Relaxed structures: In0.0625Al0.125Ga0.8125As/Al0.8125Ga0.1875As0.8125P0.1875 on GaAs(001)

Each layer is strained to the substrate's lattice, and an alloy is one quasirandom cell.

A superlattice of the two layers (Al22As43Ga24In2P5), relaxed in r2SCAN:
96
Lattice="7.9917 0 0 0 7.9917 0 0 0 33.9104" pbc="T T T"
In 0.013 0.001 0.727
Ga 4 4.041 0.715
Ga 7.989 4.002 0.749
Ga 3.99 7.942 0.706
As 2.008 4.006 2.154
As 5.985 4.005 2.157
As 2.099 7.982 2.235
As 5.9 7.982 2.216
Ga 2.026 2.016 3.592
Ga 5.968 2.011 3.588
Ga 2.014 5.975 3.61
Ga 5.982 5.981 3.605
As 0 1.994 4.987
As 3.998 2.009 5.03
As 0.002 5.997 5.009
As 3.998 5.983 5.031
Al 0 0.003 6.426
Ga 0 3.992 6.418
Ga 3.998 3.997 6.43
Ga 3.996 7.991 6.436
As 2.01 3.994 7.832
As 5.983 3.989 7.832
As 1.996 0.002 7.854
As 5.997 0.003 7.854
Ga 2.018 2.011 9.264
Al 5.976 2.01 9.261
Ga 2.016 5.98 9.258
Ga 5.978 5.977 9.253
As 7.989 2.087 10.624
As -0.001 5.91 10.627
As 4 1.994 10.713
As 3.998 5.996 10.711
In 7.985 0.003 12.145
Ga 0.002 3.997 12.126
Ga 3.993 3.995 12.132
Ga 3.998 0 12.15
As 2.086 0.002 13.647
As 1.996 3.996 13.556
As 5.994 3.994 13.552
As 5.902 0.002 13.668
Ga 2.01 2.018 15.013
Ga 5.978 2.032 15.026
Ga 2.014 5.975 15.005
Ga 5.974 5.96 15.017
As 0.004 2.01 16.432
As 0.005 5.982 16.41
As 3.988 5.963 16.447
As 3.988 2.029 16.451
Al 3.995 7.99 17.815
Al 7.989 7.979 17.822
Al 0.044 4.009 17.861
Al 3.949 3.998 17.887
P 1.995 4.006 19.242
As 5.994 4.002 19.234
As 2.002 7.982 19.227
As 5.986 7.986 19.242
Al 1.997 2.037 20.587
Al 5.992 2.009 20.642
Al 2.036 5.955 20.622
Ga 5.95 5.983 20.671
As 0.016 2.013 22.025
As 3.977 2.013 22.025
As 0.015 5.98 22.021
P 3.976 5.978 22.02
Al 3.951 4.041 23.418
Al 3.986 7.945 23.37
Al 0.005 7.987 23.406
Al 0.042 4.002 23.454
P 2.004 4.003 24.803
As 5.985 3.998 24.8
As 2.003 7.986 24.798
As 5.985 7.988 24.799
Al 2 2.039 26.166
Al 5.991 2.003 26.216
Ga 1.995 5.954 26.175
Ga 5.997 5.988 26.22
As 0.016 2.012 27.619
As 3.979 2.003 27.601
As 0.016 5.981 27.622
As 3.98 5.988 27.605
Al 3.981 0.001 29.005
Al 3.953 3.995 29.012
Al 0.016 7.986 29.022
Al 0.045 4.002 29.062
P 2.029 4.005 30.402
As 5.965 4.001 30.394
As 2.008 7.983 30.447
As 5.985 7.985 30.419
Al 5.972 2.014 31.809
Al 2.023 2.061 31.776
Al 2.064 5.932 31.81
Ga 5.932 5.975 31.842
As 0.009 2.104 33.142
As 0.011 5.894 33.142
As 3.989 2.003 33.239
P 3.99 5.984 33.233
